Relaxed surfaces of Sr19In8N7 (Fm-3m)

Miller indices refer to the conventional cell with roughly a = 15.7 Å. A slab's termination, or an adsorbate's site, needn't be the most stable one. Unless it was free, the lattice is the bulk crystal's, which may come from another functional.

A (310) slab (40 In, 35 N and 95 Sr atoms), relaxed in r2SCAN+rVV10 with the first 68 atoms held:
170
Lattice="15.5595 0 0 0 24.6018 0 0 0 27.4999" pbc="T T F"
N 0 15.617 11.456
Sr 2.567 23.79 11.539
Sr 12.992 23.79 11.539
N 0 7.381 11.563
Sr 2.591 7.381 11.563
N 5.073 7.381 11.563
Sr 7.78 7.381 11.563
N 10.487 7.381 11.563
Sr 12.968 7.381 11.563
Sr 2.567 15.573 11.588
Sr 7.78 15.58 11.565
Sr 12.992 15.573 11.588
Sr 7.78 23.782 11.561
N 0 23.746 11.671
In 4.999 18.278 12.265
In 10.56 18.278 12.265
Sr 0 1.624 12.351
Sr 0 9.839 12.383
Sr 5.212 9.816 12.375
Sr 10.347 9.816 12.375
N 7.78 9.948 12.419
Sr 0 18.009 12.4
In 4.999 1.759 12.62
In 10.56 1.759 12.62
In 2.781 20.383 12.967
In 12.779 20.383 12.967
Sr 7.78 4.133 13.187
N 0 12.193 13.168
Sr 2.567 12.325 13.212
Sr 7.78 12.303 13.204
Sr 12.992 12.325 13.212
Sr 7.78 20.518 13.236
In 2.781 3.863 13.322
In 12.779 3.863 13.322
N 7.78 22.998 13.916
Sr 0 6.561 14.022
Sr 5.212 6.569 13.999
Sr 10.347 6.569 13.999
Sr 0 14.761 14.024
N 2.707 14.761 14.024
Sr 5.188 14.761 14.024
N 7.78 14.761 14.024
Sr 10.371 14.761 14.024
N 12.853 14.761 14.024
Sr 0 22.961 14.025
Sr 5.212 22.953 14.048
Sr 10.347 22.953 14.048
N 7.78 6.525 14.131
In 2.781 1.057 14.725
In 12.779 1.057 14.725
Sr 7.78 9.004 14.811
Sr 2.567 17.197 14.835
Sr 7.78 17.219 14.843
Sr 12.992 17.197 14.835
Sr 7.78 0.787 14.86
N 0 17.329 14.88
In 2.781 9.139 15.081
In 12.779 9.139 15.081
In 4.999 3.162 15.427
In 10.56 3.162 15.427
Sr 0 11.514 15.647
N 7.78 19.574 15.628
Sr 0 3.297 15.696
Sr 0 19.683 15.664
Sr 5.212 19.706 15.672
Sr 10.347 19.706 15.672
In 4.999 11.244 15.782
In 10.56 11.244 15.782
Sr 2.298 22.166 8.047
Sr 13.261 22.166 8.047
Sr 7.78 5.803 8.284
In 5.07 11.633 8.269
In 10.49 11.633 8.269
Sr 7.78 13.911 8.281
Sr 7.78 22.228 8.307
In 2.861 5.762 8.535
In 12.699 5.762 8.535
N 0 22.085 8.52
In 2.854 13.646 8.927
In 12.705 13.646 8.927
Sr 5.256 8.245 8.994
Sr 10.303 8.245 8.994
Sr 5.189 16.459 9.028
Sr 10.371 16.459 9.028
Sr 5.118 24.535 9.038
Sr 10.441 24.535 9.038
N 7.78 8.025 9.086
Sr 0 8.165 9.113
Sr 0 16.352 9.135
N 7.78 16.345 9.157
N 2.706 24.416 9.179
N 7.78 24.389 9.177
N 12.853 24.416 9.179
Sr 0 24.476 9.165
Sr 2.301 2.308 9.295
Sr 13.259 2.308 9.295
Sr 7.78 2.317 9.917
Sr 7.78 10.509 9.868
In 2.762 10.886 9.938
In 12.798 10.886 9.938
Sr 7.78 18.759 9.931
N 0 2.391 10.085
In 2.809 18.927 10.279
In 12.75 18.927 10.279
N 7.78 4.685 10.616
Sr 0 4.826 10.586
Sr 0 13.073 10.736
Sr 0 21.222 10.687
Sr 5.232 4.948 10.76
Sr 10.327 4.948 10.76
In 5.225 13.25 10.788
In 10.335 13.25 10.788
In 5.054 21.058 10.792
In 10.506 21.058 10.792
N 0 5.778 16.345
Sr 2.562 13.921 16.436
Sr 12.997 13.921 16.436
Sr 7.78 13.987 16.447
Sr 7.78 5.797 16.483
Sr 2.591 22.045 16.467
Sr 12.969 22.045 16.467
Sr 7.78 22.144 16.491
Sr 2.548 5.77 16.555
Sr 13.012 5.77 16.555
N 5.068 22.164 16.575
N 10.492 22.164 16.575
N 0 13.857 16.746
N 0 22.019 16.81
In 5.043 8.48 17.261
In 10.517 8.48 17.261
Sr 5.217 24.596 17.271
Sr 10.342 24.596 17.271
Sr 0 0.02 17.447
Sr 0 8.293 17.378
Sr 0 16.424 17.396
N 7.78 0.162 17.452
In 5.227 16.463 17.474
In 10.332 16.463 17.474
In 2.787 10.573 17.769
In 12.772 10.573 17.769
N 0 2.425 18.006
Sr 7.78 10.699 18.083
In 2.879 18.557 18.082
In 12.68 18.557 18.082
Sr 7.78 18.917 18.054
Sr 7.78 2.579 18.185
Sr 2.347 2.602 18.688
Sr 13.213 2.602 18.688
Sr 0 5.011 18.901
N 2.692 5.048 18.884
N 12.868 5.048 18.884
N 7.78 5.111 18.86
N 7.78 13.082 18.86
Sr 5.134 4.967 19.003
Sr 10.425 4.967 19.003
Sr 5.155 12.947 18.99
Sr 10.405 12.947 18.99
Sr 0 13.033 18.985
Sr 0 20.9 18.97
Sr 5.24 21.256 18.955
N 7.78 21.321 18.973
Sr 10.32 21.256 18.955
In 2.923 15.853 19.212
In 12.636 15.853 19.212
N 0 7.393 19.54
Sr 7.78 23.662 19.73
Sr 7.78 7.227 19.839
Sr 7.78 15.309 19.754
Sr 2.3 7.313 20.028
Sr 13.259 7.313 20.028
